Relaxed structures from a DFT study of a free-standing (01-12) film of 8 cation layers cut from α (corundum, R-3c) Al2O3; indexed on a 4.8 × 4.8 × 13.0 Å cell, 2×2 cell, bare, doped with 1 Y for Al per 97 Å² cell

They can include metastable forms, forms that only their symmetry keeps from distorting, and reference structures, such as a clean host or a free molecule. Many lattices were held, and may come from another functional. Learned potentials proposed many of the starting structures, and made any amorphous part.

A film (64 Al and 96 O atoms), relaxed in r2SCAN+rVV10:
160
Lattice="9.4992 0 0 0 10.2354 0 0 0 26.5" pbc="T T F"
O 3.983 0.39 7.018
O 8.733 0.39 7.018
O 3.14 2.949 7.018
O 7.89 2.949 7.018
O 3.983 5.507 7.018
O 8.733 5.507 7.018
O 3.14 8.066 7.018
O 7.89 8.066 7.018
Al 4.617 2.055 7.424
Al 9.366 2.055 7.424
Al 2.506 4.614 7.424
Al 7.256 4.614 7.424
Al 4.617 7.173 7.424
Al 9.366 7.173 7.424
Al 2.506 9.732 7.424
Al 7.256 9.732 7.424
O 1.444 0.972 7.935
O 6.193 0.972 7.935
O 0.93 3.531 7.935
O 5.679 3.531 7.935
O 1.444 6.09 7.935
O 6.193 6.09 7.935
O 0.93 8.649 7.935
O 5.679 8.649 7.935
Al 2.359 2.413 8.701
Al 7.109 2.413 8.701
Al 0.014 4.971 8.701
Al 4.764 4.971 8.701
Al 2.359 7.53 8.701
Al 7.109 7.53 8.701
Al 0.014 10.089 8.701
Al 4.764 10.089 8.701
O 4.016 1.673 9.154
O 8.766 1.673 9.154
O 3.107 4.232 9.154
O 7.857 4.232 9.154
O 4.016 6.791 9.154
O 8.766 6.791 9.154
O 3.107 9.35 9.153
O 7.857 9.35 9.153
O 1.642 2.494 10.423
O 6.392 2.494 10.423
O 0.731 5.053 10.423
O 5.481 5.053 10.423
O 1.642 7.611 10.423
O 6.392 7.611 10.423
O 0.731 10.17 10.423
O 5.481 10.17 10.423
Al 0.003 1.724 10.818
Al 4.753 1.724 10.818
Al 2.37 4.283 10.818
Al 7.12 4.283 10.818
Al 0.003 6.842 10.818
Al 4.753 6.842 10.818
Al 2.37 9.401 10.818
Al 7.12 9.401 10.818
O 3.296 0.606 11.531
O 8.046 0.606 11.531
O 3.827 3.165 11.531
O 8.576 3.165 11.531
O 3.296 5.724 11.531
O 8.046 5.724 11.531
O 3.827 8.283 11.531
O 8.576 8.283 11.531
Al 2.38 2.051 12.22
Al 7.13 2.051 12.22
Al 4.743 4.61 12.22
Al 9.493 4.61 12.22
Al 2.38 7.169 12.22
Al 7.13 7.169 12.22
Al 4.743 9.728 12.22
Al 9.493 9.728 12.22
O 0.733 1.278 12.571
O 5.482 1.278 12.571
O 1.641 3.837 12.571
O 6.391 3.837 12.571
O 0.733 6.396 12.571
O 5.482 6.396 12.571
O 1.641 8.955 12.571
O 6.391 8.955 12.571
O 3.107 2.142 13.929
O 7.857 2.142 13.929
O 4.016 4.701 13.929
O 8.765 4.701 13.929
O 3.107 7.26 13.929
O 7.857 7.26 13.929
O 4.016 9.818 13.929
O 8.765 9.818 13.929
Al 0.005 1.369 14.28
Al 4.755 1.369 14.28
Al 2.368 3.927 14.28
Al 7.118 3.927 14.28
Al 0.005 6.486 14.28
Al 4.755 6.486 14.28
Al 2.368 9.045 14.28
Al 7.118 9.045 14.28
O 1.452 0.255 14.969
O 6.202 0.255 14.969
O 0.921 2.814 14.969
O 5.671 2.814 14.969
O 1.452 5.373 14.969
O 6.202 5.373 14.969
O 0.921 7.932 14.969
O 5.671 7.932 14.969
Al 2.378 1.696 15.682
Al 7.128 1.696 15.682
Al 4.745 4.255 15.682
Al 9.495 4.255 15.682
Al 2.378 6.814 15.682
Al 7.128 6.814 15.682
Al 4.745 9.372 15.682
Al 9.495 9.372 15.682
O 4.017 0.926 16.077
O 8.767 0.926 16.077
O 3.106 3.485 16.077
O 7.856 3.485 16.077
O 4.017 6.044 16.077
O 8.767 6.044 16.077
O 3.106 8.603 16.077
O 7.856 8.603 16.077
O 1.641 1.747 17.346
O 6.391 1.747 17.346
O 0.733 4.306 17.346
O 5.482 4.306 17.346
O 1.641 6.865 17.346
O 6.391 6.865 17.346
O 0.733 9.424 17.346
O 5.482 9.424 17.346
Al 4.734 1.008 17.799
Al 9.484 1.008 17.799
Al 2.389 3.567 17.799
Al 7.139 3.567 17.799
Al 4.734 6.125 17.799
Al 9.484 6.125 17.799
Al 2.389 8.684 17.799
Al 7.139 8.684 17.799
O 3.819 2.448 18.565
O 8.569 2.448 18.565
O 3.304 5.007 18.565
O 8.054 5.007 18.565
O 3.819 7.566 18.565
O 8.569 7.566 18.565
O 3.304 10.125 18.565
O 8.054 10.125 18.565
Al 2.242 1.364 19.076
Al 6.991 1.364 19.076
Al 0.132 3.923 19.076
Al 4.882 3.923 19.076
Al 2.242 6.482 19.076
Al 6.991 6.482 19.076
Al 0.132 9.041 19.076
Al 4.882 9.041 19.076
O 0.765 0.471 19.482
O 5.515 0.471 19.482
O 1.609 3.03 19.482
O 6.358 3.03 19.482
O 0.765 5.589 19.482
O 5.515 5.589 19.482
O 1.609 8.148 19.482
O 6.358 8.148 19.482

A film (63 Al, 96 O and 1 Y atoms), relaxed in r2SCAN+rVV10:
160
Lattice="9.4992 0 0 0 10.2354 0 0 0 26.8" pbc="T T F"
O 3.995 0.379 6.996
O 8.744 0.378 6.995
O 3.152 2.938 6.995
O 7.901 2.938 6.996
O 3.995 5.497 6.996
O 8.744 5.496 6.995
O 3.151 8.055 6.996
O 7.9 8.055 6.996
Al 4.628 2.045 7.402
Al 9.377 2.044 7.402
Al 2.519 4.604 7.401
Al 7.267 4.604 7.402
Al 4.628 7.163 7.402
Al 9.377 7.162 7.402
Al 2.518 9.721 7.401
Al 7.267 9.721 7.402
O 1.455 0.961 7.912
O 6.205 0.962 7.914
O 0.941 3.52 7.913
O 5.69 3.521 7.914
O 1.455 6.079 7.912
O 6.205 6.079 7.914
O 0.941 8.638 7.912
O 5.69 8.638 7.913
Al 2.37 2.402 8.678
Al 7.12 2.402 8.679
Al 0.025 4.961 8.679
Al 4.775 4.962 8.68
Al 2.37 7.519 8.679
Al 7.12 7.52 8.68
Al 0.025 10.077 8.679
Al 4.775 10.078 8.68
O 4.027 1.663 9.131
O 8.776 1.663 9.131
O 3.119 4.222 9.131
O 7.868 4.222 9.131
O 4.027 6.781 9.132
O 8.777 6.78 9.131
O 3.118 9.339 9.131
O 7.867 9.339 9.132
O 1.653 2.483 10.399
O 6.403 2.485 10.401
O 0.743 5.043 10.4
O 5.492 5.044 10.402
O 1.653 7.601 10.4
O 6.402 7.602 10.402
O 0.742 10.159 10.399
O 5.492 10.16 10.401
Al 0.014 1.713 10.794
Al 4.763 1.714 10.796
Al 2.382 4.274 10.795
Al 7.131 4.275 10.796
Al 0.013 6.833 10.795
Al 4.764 6.833 10.797
Al 2.381 9.39 10.796
Al 7.13 9.389 10.797
O 3.307 0.596 11.508
O 8.057 0.596 11.508
O 3.839 3.157 11.508
O 8.588 3.156 11.508
O 3.308 5.715 11.509
O 8.057 5.715 11.509
O 3.837 8.273 11.51
O 8.586 8.273 11.509
Al 2.39 2.041 12.193
Al 7.14 2.042 12.194
Al 0.005 4.602 12.195
Al 4.755 4.603 12.198
Al 2.39 7.159 12.199
Al 7.141 7.16 12.203
Al 0.004 9.716 12.197
Al 4.755 9.718 12.2
O 0.743 1.267 12.545
O 5.494 1.27 12.548
O 1.653 3.829 12.546
O 6.401 3.83 12.55
O 0.742 6.388 12.549
O 1.652 8.944 12.549
O 5.494 6.387 12.553
O 6.4 8.945 12.552
O 3.12 2.131 13.9
O 7.867 2.129 13.9
O 4.031 4.698 13.909
O 8.776 4.692 13.903
O 3.12 7.25 13.91
O 7.861 7.251 13.913
O 4.028 9.808 13.909
O 8.774 9.804 13.907
Al 0.016 1.355 14.251
Al 4.767 1.361 14.255
Al 2.386 3.921 14.251
Al 7.127 3.923 14.257
Al 0.006 6.483 14.257
Al 4.769 6.48 14.264
Al 2.38 9.033 14.258
Al 7.129 9.024 14.267
O 1.463 0.245 14.939
O 6.212 0.244 14.948
O 0.935 2.803 14.937
O 1.464 5.364 14.942
O 0.932 7.921 14.95
O 5.68 2.811 14.951
O 6.215 5.367 14.967
O 5.681 7.922 14.961
Al 2.387 1.684 15.643
Al 7.141 1.684 15.644
Al 0.01 4.245 15.644
Al 4.76 4.265 15.671
Al 2.395 6.798 15.663
Al 7.12 6.811 15.715
Al 4.761 9.362 15.667
Al 9.498 9.356 15.659
O 4.026 0.918 16.05
O 8.775 0.914 16.044
O 3.128 3.472 16.038
O 7.871 3.47 16.037
O 8.771 6.035 16.049
O 4.038 6.041 16.069
O 3.12 8.593 16.056
O 7.863 8.587 16.071
O 1.648 1.746 17.31
O 6.399 1.76 17.312
O 0.772 4.303 17.297
O 1.635 6.867 17.325
O 0.765 9.44 17.314
O 5.492 9.426 17.34
O 5.495 4.323 17.356
O 6.407 6.883 17.406
Al 7.147 3.546 17.746
Al 2.404 3.566 17.738
Al 4.751 1.012 17.753
Al 9.491 0.992 17.754
Al 4.789 6.136 17.822
Al 9.463 6.132 17.751
Al 7.135 8.603 17.828
Al 2.408 8.669 17.767
O 3.819 2.44 18.518
O 8.583 2.405 18.525
O 8.132 4.897 18.472
O 3.266 5.005 18.494
O 8.641 7.624 18.537
O 3.303 10.126 18.536
O 8.057 10.111 18.545
O 3.834 7.568 18.555
Al 2.247 1.367 19.031
Al 7.009 1.355 19.035
Al 0.151 3.886 18.985
Al 4.853 3.875 19.046
Al 2.235 6.465 19.038
Al 0.172 9.063 19.029
Al 4.85 9.096 19.053
O 5.494 0.532 19.449
O 1.625 3.031 19.448
O 0.781 0.477 19.462
O 6.384 3.042 19.463
O 0.718 5.594 19.484
O 1.629 8.144 19.471
O 5.332 5.508 19.616
O 6.314 8.282 19.59
Y 7.191 6.383 19.805

A film (63 Al, 96 O and 1 Y atoms), relaxed in r2SCAN+rVV10:
160
Lattice="9.4992 0 0 0 10.2354 0 0 0 26.6" pbc="T T F"
O 3.981 0.38 6.995
O 8.732 0.38 6.995
O 3.138 2.939 6.994
O 7.888 2.94 6.995
O 3.981 5.498 6.995
O 8.732 5.498 6.996
O 3.137 8.056 6.993
O 7.888 8.057 6.995
Al 4.614 2.046 7.401
Al 9.364 2.046 7.402
Al 2.505 4.605 7.401
Al 7.255 4.605 7.401
Al 4.615 7.165 7.4
Al 9.364 7.164 7.401
Al 2.505 9.721 7.401
Al 7.255 9.723 7.401
O 1.442 0.961 7.913
O 6.192 0.963 7.911
O 0.927 3.521 7.913
O 5.677 3.522 7.912
O 1.442 6.08 7.913
O 6.192 6.081 7.911
O 0.928 8.638 7.913
O 5.678 8.64 7.91
Al 2.357 2.402 8.677
Al 7.106 2.403 8.678
Al 0.013 4.963 8.679
Al 4.762 4.963 8.678
Al 2.357 7.52 8.679
Al 7.108 7.523 8.678
Al 0.013 10.079 8.679
Al 4.762 10.08 8.679
O 4.014 1.664 9.129
O 8.762 1.663 9.131
O 3.104 4.224 9.13
O 7.856 4.224 9.131
O 4.015 6.783 9.13
O 8.764 6.783 9.132
O 3.106 9.336 9.131
O 7.855 9.341 9.13
O 1.637 2.481 10.398
O 6.39 2.485 10.4
O 0.729 5.046 10.402
O 5.481 5.047 10.398
O 1.641 7.601 10.405
O 6.392 7.607 10.399
O 0.729 10.157 10.402
O 5.479 10.161 10.399
Al 4.751 1.714 10.795
Al 9.495 1.712 10.796
Al 2.369 4.274 10.794
Al 7.12 4.274 10.794
Al 0.002 6.833 10.797
Al 4.753 6.839 10.793
Al 2.368 9.384 10.796
Al 7.116 9.394 10.795
O 3.295 0.588 11.497
O 8.041 0.596 11.508
O 3.824 3.159 11.5
O 8.572 3.158 11.51
O 3.294 5.72 11.506
O 8.046 5.718 11.51
O 3.825 8.271 11.519
O 8.576 8.275 11.511
Al 2.371 2.027 12.179
Al 7.126 2.04 12.199
Al 4.74 4.607 12.185
Al 9.489 4.604 12.198
Al 2.379 7.159 12.211
Al 7.134 7.168 12.198
Al 4.738 9.722 12.206
Al 9.492 9.719 12.203
O 0.722 1.265 12.545
O 5.478 1.269 12.549
O 1.636 3.83 12.541
O 6.384 3.833 12.544
O 5.49 6.398 12.541
O 0.731 6.385 12.565
O 1.641 8.939 12.56
O 6.386 8.951 12.554
O 3.091 2.088 13.853
O 7.851 2.134 13.908
O 4.026 4.734 13.888
O 8.745 4.695 13.905
O 3.11 7.246 13.936
O 7.845 7.26 13.91
O 4.016 9.803 13.922
O 8.765 9.808 13.912
Al 2.388 3.905 14.229
Al 4.76 6.485 14.235
Al 4.738 1.366 14.26
Al 9.496 1.357 14.262
Al 7.093 3.912 14.251
Al 9.496 6.488 14.278
Al 2.371 9.035 14.273
Al 7.113 9.045 14.264
O 0.909 2.804 14.948
O 5.665 2.812 14.939
O 1.446 0.239 14.953
O 6.196 0.253 14.957
O 1.455 5.344 14.985
O 6.183 5.375 14.972
O 0.93 7.916 14.973
O 5.655 7.919 14.973
Al 9.427 4.234 15.621
Al 2.374 1.676 15.666
Al 7.11 1.696 15.68
Al 4.78 4.27 15.669
Al 2.385 6.809 15.699
Al 7.113 6.827 15.679
Al 4.745 9.385 15.694
Al 9.497 9.365 15.673
O 3.196 3.401 15.851
O 7.783 3.491 16.047
O 8.746 6.073 16.039
O 4.017 0.922 16.081
O 8.76 0.924 16.063
O 3.11 8.59 16.086
O 7.849 8.608 16.06
O 3.974 5.976 16.191
O 1.648 1.714 17.335
O 0.434 4.294 17.314
O 0.751 9.381 17.329
O 5.494 9.445 17.348
O 6.361 1.778 17.353
O 5.396 4.313 17.437
O 1.691 6.755 17.388
O 6.412 6.873 17.364
Al 0 1.015 17.779
Al 4.715 1.052 17.847
Al 7.107 3.572 17.806
Y 2.45 3.93 17.76
Al 9.471 6.085 17.774
Al 2.432 8.734 17.818
Al 7.137 8.698 17.778
Al 4.793 6.181 17.936
O 8.532 2.42 18.536
O 8.066 10.118 18.527
O 8.032 5.009 18.609
O 8.607 7.553 18.562
O 3.848 7.657 18.586
O 3.315 10.174 18.581
O 3.868 2.457 18.761
Al 2.22 1.426 19.1
Al 7.017 1.361 19.071
Al 0.03 3.889 19.119
O 3.486 5.238 19.054
Al 7.086 6.535 19.114
Al 0.128 9.056 19.052
Al 4.921 9.083 19.092
Al 2.246 6.567 19.2
Al 4.973 3.979 19.283
O 0.812 5.537 19.424
O 0.758 0.466 19.454
O 5.553 0.481 19.503
O 6.421 3.027 19.544
O 1.607 8.189 19.507
O 6.405 8.189 19.473
O 1.469 2.992 19.607
O 5.695 5.625 19.595

A film (63 Al, 96 O and 1 Y atoms), relaxed in r2SCAN+rVV10:
160
Lattice="9.4992 0 0 0 10.2354 0 0 0 26.6" pbc="T T F"
O 3.987 0.369 7.036
O 8.738 0.379 7.036
O 3.136 2.921 7.045
O 7.884 2.934 7.05
O 3.979 5.47 7.016
O 8.726 5.484 7.031
O 3.138 8.039 7.026
O 7.878 8.05 7.028
Al 4.616 2.032 7.448
Al 2.499 4.586 7.439
Al 4.61 7.141 7.428
Al 9.352 7.152 7.437
Al 2.512 9.709 7.434
Al 7.26 9.719 7.435
Al 9.359 2.043 7.453
Al 7.253 4.594 7.451
O 6.198 0.959 7.939
O 0.926 8.629 7.937
O 1.445 0.953 7.967
O 0.926 3.511 7.958
O 5.676 3.509 7.968
O 1.434 6.063 7.95
O 6.186 6.067 7.957
O 5.675 8.624 7.961
Al 2.362 2.39 8.735
Al 7.1 2.396 8.74
Al 0.009 4.95 8.72
Al 4.753 4.94 8.708
Al 2.35 7.502 8.71
Al 7.093 7.518 8.72
Al 0.024 10.075 8.712
Al 4.775 10.076 8.725
O 4.008 6.732 9.143
O 4.022 1.655 9.183
O 8.757 1.661 9.184
O 3.102 4.207 9.177
O 7.852 4.217 9.188
O 8.737 6.758 9.161
O 3.104 9.33 9.155
O 7.878 9.328 9.159
O 1.573 7.59 10.399
O 0.717 10.174 10.448
O 5.554 10.191 10.403
O 1.621 2.503 10.454
O 6.39 2.497 10.476
O 0.723 5.038 10.456
O 5.478 5.039 10.456
O 6.386 7.62 10.471
Al 2.36 4.25 10.844
Al 4.754 6.76 10.796
Al 9.494 6.812 10.811
Al 2.326 9.385 10.794
Al 7.19 9.406 10.823
Al 4.751 1.681 10.872
Al 9.495 1.72 10.852
Al 7.119 4.272 10.856
O 3.665 8.094 11.358
O 3.227 0.624 11.511
O 8.657 8.261 11.527
O 8.068 0.617 11.579
O 3.818 3.144 11.576
O 8.572 3.164 11.587
O 3.288 5.66 11.582
O 8.052 5.715 11.574
Al 2.351 7.126 12.229
Al 2.374 2.049 12.269
Al 7.13 2.064 12.28
Al 4.723 4.588 12.274
Al 9.493 4.605 12.275
Al 7.198 7.167 12.283
Al 0.007 9.725 12.276
Y 4.742 9.458 12.454
O 0.736 1.275 12.635
O 1.631 3.827 12.629
O 6.395 3.882 12.632
O 0.734 6.377 12.627
O 5.476 6.471 12.614
O 1.667 8.955 12.623
O 5.48 1.378 12.669
O 6.722 8.93 12.652
O 3.096 2.179 14.012
O 7.858 2.155 14.003
O 4.018 4.723 13.997
O 8.777 4.701 14.002
O 7.891 7.233 14.03
O 3.138 7.323 13.959
O 8.811 9.83 14.022
Al 0.011 1.383 14.348
Al 2.363 3.937 14.34
Al 7.12 3.946 14.343
Al 0.029 6.476 14.349
Al 4.761 6.494 14.342
O 3.857 9.96 14.26
Al 4.745 1.44 14.383
Al 2.298 9.055 14.393
Al 7.19 9.053 14.401
O 6.192 0.271 15.034
O 1.469 5.397 15.041
O 6.201 5.399 15.038
O 5.653 7.993 14.992
O 1.428 0.281 15.088
O 0.919 2.83 15.055
O 5.677 2.853 15.061
O 0.925 7.94 15.059
Al 2.381 1.718 15.784
Al 7.127 1.716 15.764
Al 4.739 4.282 15.769
Al 9.495 4.263 15.769
Al 2.385 6.833 15.787
Al 7.147 6.811 15.758
Al 0.003 9.404 15.788
Al 4.713 9.42 15.82
O 8.753 0.94 16.174
O 4.027 1.009 16.247
O 3.1 3.519 16.166
O 7.855 3.503 16.159
O 8.778 6.046 16.167
O 4.024 6.07 16.151
O 3.094 8.592 16.212
O 7.861 8.616 16.162
O 1.639 1.77 17.448
O 6.398 1.771 17.439
O 0.732 4.319 17.437
O 5.478 4.332 17.432
O 1.636 6.87 17.445
O 6.388 6.89 17.416
O 0.732 9.44 17.448
O 5.487 9.445 17.45
Al 9.483 1.028 17.892
Al 4.737 1.055 17.928
Al 2.388 3.587 17.893
Al 7.135 3.584 17.879
Al 9.484 6.135 17.887
Al 4.731 6.151 17.886
Al 2.388 8.701 17.917
Al 7.137 8.701 17.888
O 8.05 5.025 18.647
O 8.566 7.581 18.646
O 3.815 2.481 18.688
O 8.568 2.466 18.659
O 3.303 5.032 18.654
O 3.817 7.585 18.672
O 3.306 10.145 18.689
O 8.054 10.14 18.657
Al 2.235 1.388 19.181
Al 7.003 1.39 19.169
Al 0.127 3.94 19.168
Al 4.883 3.952 19.169
Al 2.235 6.495 19.173
Al 6.994 6.501 19.156
Al 0.124 9.06 19.172
Al 4.884 9.065 19.177
O 0.759 0.49 19.58
O 5.527 0.497 19.584
O 1.602 3.053 19.582
O 6.359 3.056 19.569
O 0.757 5.604 19.577
O 5.516 5.616 19.566
O 1.598 8.162 19.582
O 6.361 8.164 19.568
